Hexagonal Ag2PbVO4 from first principles

This crystal was modelled from Na2PbSnO4 (P-6m2; itself a randomly generated crystal) by replacing Na by Ag, then replacing Sn by V.

Structure relaxed by r2SCAN in the program VASP. Relaxed separately: PBEsol (VASP) and the machine-learned potential PET-OMat-S.

Computing times, on virtual CPUs of a shared Intel Xeon server
Method | k-points | One run
r2SCAN (VASP) | 10×10×4 | 7 min on 2 CPUs
PBEsol (VASP) | 10×10×4 | 3.3 min on 2 CPUs
PET-OMat-S | n/a | under 1 s on 1 CPU
One run is the wall time to compute the 8-atom cell from scratch, at fixed geometry with those k-points, plus any analysis of its bands, orbitals and charges, which differs between methods.

A machine-learned potential finds that this structure, once disturbed, distorts and gains at least 281 meV per atom. r2SCAN often misses the gap of magnetic compounds like this one. The density of states is a broadened average over interpolated bands, and can be 20% or more from the value at the Fermi level itself. Bulk Ag2PbVO4 was computed with parallel spins. At its relaxed geometry under PBEsol, one antiparallel start ends about 30 meV per magnetic atom higher, and no other order was tried.

data_Ag2PbVO4
_symmetry_space_group_name_H-M 'P-6m2'
_symmetry_Int_Tables_number 187
_cell_length_a 3.893
_cell_length_b 3.893
_cell_length_c 9.674
_cell_angle_alpha 90
_cell_angle_beta 90
_cell_angle_gamma 120
loop_
_atom_site_label
_atom_site_fract_x
_atom_site_fract_y
_atom_site_fract_z
O1 0 0 0
O2 0.6667 0.3333 0.1825
O3 0 0 0.5
Ag1 0 0 0.2575
V1 0.6667 0.3333 0
Pb1 0.6667 0.3333 0.5

At 0 K, PET-OMat-S finds it unstable, with imaginary vibration at the zone centre (down to 167i cm⁻¹).

Method | Formation energy (eV/atom) | Spin moment per atom (μB) | Volume per atom (Å³) | Density of states at E_F (states/eV per atom)
r2SCAN | −0.964 | 0.12 | 15.87 | 0.17
PBEsol | −0.827 | 0.12 | 15.51 | 0.19
PET-OMat-S | n/a | n/a | 16.57 | n/a

It has no band gap in r2SCAN, and the states at the Fermi level are mainly V d.